Relaxed structures: F-43m Li2AgSb(110) on F-43m InP(110)

3 cells of Li2AgSb(110) on 4 of InP(110), with [1-1-2] along [1-10]; the film is strained by +3.2% and +3.2% in the plane and −1.2% along its normal. The learned potential PET-MAD placed the film on the substrate, for up to three pairs of terminations. DFT then relaxed up to 6 Å on each side of the interface, with the rest of the substrate held and the rest of the film rigid, and the same atoms of each slab alone.

The interface (30 Ag, 44 In, 60 Li, 44 P and 30 Sb atoms), relaxed in r2SCAN+rVV10:
208
Lattice="8.3241 0 0 0 11.772 0 0 0 57.6" pbc="T T F"
P 2.079 4.235 6.737
P 6.241 4.235 6.737
P 2.079 10.121 6.737
P 6.241 10.121 6.737
In 4.16 5.468 7.398
In 8.322 5.468 7.398
In 4.16 11.354 7.398
In 8.322 11.354 7.398
In 2.084 2.93 8.958
In 6.246 2.93 8.958
In 2.084 8.816 8.958
In 6.246 8.816 8.958
P 0.002 1.466 9.058
P 4.164 1.466 9.058
P 0.002 7.352 9.058
P 4.164 7.352 9.058
P 2.082 4.383 11.091
P 6.244 4.383 11.091
P 2.082 10.269 11.091
P 6.244 10.269 11.091
In 0.002 5.865 11.151
In 4.164 5.865 11.151
In 0.002 11.752 11.151
In 4.164 11.752 11.151
P 0 1.472 13.198
P 4.162 1.472 13.198
In 2.081 2.943 13.198
In 6.243 2.943 13.198
P 0 7.358 13.198
P 4.162 7.358 13.198
In 2.081 8.829 13.198
In 6.243 8.829 13.198
In 0 0 15.279
In 4.162 0 15.279
P 2.081 4.415 15.279
P 6.243 4.415 15.279
In 0 5.886 15.279
In 4.162 5.886 15.279
P 2.081 10.3 15.279
P 6.243 10.3 15.279
P 0 1.472 17.36
P 4.162 1.472 17.36
In 2.081 2.943 17.36
In 6.243 2.943 17.36
P 0 7.358 17.36
P 4.162 7.358 17.36
In 2.081 8.829 17.36
In 6.243 8.829 17.36
In 0 0 19.441
In 4.162 0 19.441
P 2.081 4.415 19.441
P 6.243 4.415 19.441
In 0 5.886 19.441
In 4.162 5.886 19.441
P 2.081 10.3 19.441
P 6.243 10.3 19.441
P 0 1.472 21.522
P 4.162 1.472 21.522
In 2.081 2.943 21.522
In 6.243 2.943 21.522
P 0 7.358 21.522
P 4.162 7.358 21.522
In 2.081 8.829 21.522
In 6.243 8.829 21.522
P 2.064 4.458 23.547
P 6.229 4.432 23.618
In 4.148 5.908 23.598
In 8.303 5.925 23.629
P 6.263 10.241 23.621
P 2.092 10.268 23.648
In 0.003 11.733 23.584
In 4.193 11.706 23.558
In 2.129 2.855 25.496
P 0.031 1.436 25.636
P 4.223 1.446 25.587
In 6.314 2.935 25.69
P 4.095 7.395 25.71
P 8.316 7.389 25.738
In 6.208 8.82 25.762
In 2.013 8.932 25.855
In 4.228 5.499 27.335
In 0.231 5.73 27.636
In 3.934 0.091 27.699
P 2.177 4.115 27.668
P 6.139 10.466 27.705
In 8.211 0.308 27.946
P 6.394 4.343 27.867
P 1.912 10.256 28.042
Li 1.209 2.765 29.566
Li 6.317 2.999 29.911
Li 6.481 6.167 29.876
Sb 6.35 9.241 29.956
Ag 0.959 8.884 30.072
Li 3.683 10.34 30.129
Sb 3.855 1.554 30.198
Ag 3.488 4.467 30.151
Li 3.592 7.465 30.209
Li 1.207 11.676 30.31
Ag 6.645 0.382 30.359
Sb 0.953 6.014 30.4
Sb 4.914 5.81 32.312
Li 7.785 7.662 32.306
Sb 7.808 1.919 32.416
Li 4.965 2.902 32.433
Li 1.945 3.946 32.409
Ag 7.574 4.845 32.398
Li 7.723 10.65 32.369
Ag 2.193 0.997 32.502
Ag 4.849 8.756 32.487
Sb 2.188 9.819 32.491
Li 4.861 11.72 32.451
Li 2.229 6.96 32.582
Ag 6.399 0.835 34.709
Sb 3.64 1.827 34.709
Li 0.855 2.801 34.709
Li 6.413 3.786 34.708
Ag 3.624 4.759 34.709
Sb 0.865 5.751 34.709
Li 6.404 6.725 34.709
Li 3.639 7.71 34.708
Ag 0.849 8.683 34.709
Sb 6.415 9.675 34.709
Li 3.629 10.649 34.709
Li 0.864 11.634 34.708
Ag 2.237 0.835 37.008
Sb 7.802 1.827 37.008
Li 5.017 2.801 37.008
Li 2.251 3.786 37.007
Ag 7.786 4.759 37.008
Sb 5.027 5.751 37.008
Li 2.242 6.725 37.008
Li 7.801 7.71 37.007
Ag 5.011 8.683 37.008
Sb 2.253 9.675 37.008
Li 7.791 10.649 37.008
Li 5.026 11.634 37.007
Ag 6.399 0.835 39.307
Sb 3.64 1.827 39.307
Li 0.855 2.801 39.306
Li 6.413 3.786 39.306
Ag 3.624 4.759 39.307
Sb 0.865 5.751 39.307
Li 6.404 6.725 39.306
Li 3.639 7.71 39.306
Ag 0.849 8.683 39.307
Sb 6.415 9.675 39.307
Li 3.629 10.649 39.306
Li 0.864 11.634 39.306
Ag 2.237 0.835 41.606
Sb 7.802 1.827 41.606
Li 5.017 2.801 41.605
Li 2.251 3.786 41.605
Ag 7.786 4.759 41.606
Sb 5.027 5.751 41.606
Li 2.242 6.725 41.605
Li 7.801 7.71 41.605
Ag 5.011 8.683 41.606
Sb 2.253 9.675 41.606
Li 7.791 10.649 41.605
Li 5.026 11.634 41.605
Ag 6.399 0.835 43.905
Sb 3.64 1.827 43.905
Li 0.855 2.801 43.904
Li 6.413 3.786 43.904
Ag 3.624 4.759 43.905
Sb 0.865 5.751 43.905
Li 6.404 6.725 43.904
Li 3.639 7.71 43.904
Ag 0.849 8.683 43.905
Sb 6.415 9.675 43.905
Li 3.629 10.649 43.904
Li 0.864 11.634 43.904
Ag 2.237 0.835 46.204
Sb 7.802 1.827 46.204
Li 5.017 2.801 46.203
Li 2.251 3.786 46.203
Ag 7.786 4.759 46.204
Sb 5.027 5.751 46.204
Li 2.242 6.725 46.203
Li 7.801 7.71 46.203
Ag 5.011 8.683 46.204
Sb 2.253 9.675 46.204
Li 7.791 10.649 46.203
Li 5.026 11.634 46.203
Li 6.301 3.714 48.34
Li 3.526 7.638 48.34
Li 0.751 11.562 48.34
Ag 6.469 0.89 48.549
Li 0.737 2.725 48.495
Ag 3.695 4.814 48.549
Li 6.287 6.649 48.495
Ag 0.92 8.738 48.549
Li 3.512 10.573 48.495
Sb 3.699 1.87 48.57
Sb 0.924 5.794 48.57
Sb 6.474 9.718 48.57
Ag 2.024 0.684 50.461
Ag 7.573 4.608 50.461
Ag 4.798 8.532 50.461
Li 2.122 3.693 50.568
Li 7.671 7.617 50.568
Li 4.897 11.541 50.568
Sb 7.841 1.852 50.916
Li 5.285 2.986 50.853
Sb 5.067 5.776 50.916
Li 2.51 6.911 50.853
Sb 2.292 9.7 50.916
Li 8.059 10.835 50.853

The strained slab of F-43m Li2AgSb(110) alone (30 Ag, 60 Li and 30 Sb atoms), relaxed in r2SCAN+rVV10:
120
Lattice="8.3241 0 0 0 11.772 0 0 0 34.56" pbc="T T F"
Sb 3.687 1.859 6.821
Sb 0.904 5.783 6.835
Sb 6.462 9.71 6.816
Li 1.126 2.974 6.888
Li 6.666 6.901 6.886
Li 3.901 10.823 6.88
Li 6.256 3.68 7.176
Li 3.468 7.604 7.186
Li 0.705 11.531 7.183
Ag 6.197 0.678 7.279
Ag 3.418 4.602 7.283
Ag 0.643 8.53 7.283
Ag 2.228 1.017 9.172
Sb 7.801 1.947 9.173
Li 4.789 2.837 9.247
Ag 7.772 4.926 9.186
Sb 5.026 5.875 9.172
Ag 5.009 8.863 9.164
Sb 2.256 9.799 9.17
Li 7.586 10.662 9.249
Li 2.021 6.773 9.259
Li 2.011 3.88 9.382
Li 7.569 7.771 9.379
Li 4.797 11.717 9.377
Ag 6.365 0.862 11.537
Sb 3.606 1.854 11.538
Li 0.821 2.828 11.537
Li 6.38 3.813 11.537
Ag 3.59 4.786 11.537
Sb 0.832 5.778 11.538
Li 6.37 6.752 11.537
Li 3.605 7.737 11.537
Ag 0.816 8.71 11.537
Sb 6.381 9.702 11.538
Li 3.596 10.676 11.537
Li 0.83 11.661 11.537
Ag 2.203 0.862 13.836
Sb 7.768 1.854 13.837
Li 4.983 2.828 13.836
Li 2.218 3.813 13.836
Ag 7.752 4.786 13.836
Sb 4.994 5.778 13.837
Li 2.208 6.752 13.836
Li 7.767 7.737 13.836
Ag 4.978 8.71 13.836
Sb 2.219 9.702 13.837
Li 7.758 10.676 13.836
Li 4.992 11.661 13.836
Ag 6.365 0.862 16.135
Sb 3.606 1.854 16.136
Li 0.821 2.828 16.135
Li 6.38 3.813 16.135
Ag 3.59 4.786 16.135
Sb 0.832 5.778 16.136
Li 6.37 6.752 16.135
Li 3.605 7.737 16.135
Ag 0.816 8.71 16.135
Sb 6.381 9.702 16.136
Li 3.596 10.676 16.135
Li 0.83 11.661 16.135
Ag 2.203 0.862 18.434
Sb 7.768 1.854 18.434
Li 4.983 2.828 18.434
Li 2.218 3.813 18.433
Ag 7.752 4.786 18.434
Sb 4.994 5.778 18.434
Li 2.208 6.752 18.434
Li 7.767 7.737 18.433
Ag 4.978 8.71 18.434
Sb 2.219 9.702 18.434
Li 7.758 10.676 18.434
Li 4.992 11.661 18.433
Ag 6.365 0.862 20.733
Sb 3.606 1.854 20.733
Li 0.821 2.828 20.733
Li 6.38 3.813 20.733
Ag 3.59 4.786 20.733
Sb 0.832 5.778 20.733
Li 6.37 6.752 20.733
Li 3.605 7.737 20.733
Ag 0.816 8.71 20.733
Sb 6.381 9.702 20.733
Li 3.596 10.676 20.733
Li 0.83 11.661 20.733
Ag 2.203 0.862 23.032
Sb 7.768 1.854 23.032
Li 4.983 2.828 23.032
Li 2.218 3.813 23.031
Ag 7.752 4.786 23.032
Sb 4.994 5.778 23.032
Li 2.208 6.752 23.032
Li 7.767 7.737 23.031
Ag 4.978 8.71 23.032
Sb 2.219 9.702 23.032
Li 7.758 10.676 23.032
Li 4.992 11.661 23.031
Li 6.267 3.741 25.168
Li 3.493 7.665 25.168
Li 0.718 11.589 25.168
Li 0.704 2.752 25.324
Li 6.253 6.676 25.324
Li 3.478 10.6 25.324
Ag 6.436 0.917 25.378
Sb 3.665 1.897 25.399
Ag 3.661 4.841 25.378
Sb 0.891 5.821 25.399
Ag 0.886 8.765 25.378
Sb 6.44 9.745 25.399
Ag 1.99 0.711 27.29
Ag 7.539 4.635 27.29
Ag 4.765 8.559 27.29
Li 2.088 3.72 27.396
Li 7.638 7.644 27.396
Li 4.863 11.568 27.396
Sb 7.808 1.879 27.744
Li 5.251 3.014 27.682
Sb 5.033 5.803 27.744
Li 2.477 6.938 27.682
Sb 2.258 9.727 27.744
Li 8.026 10.862 27.682
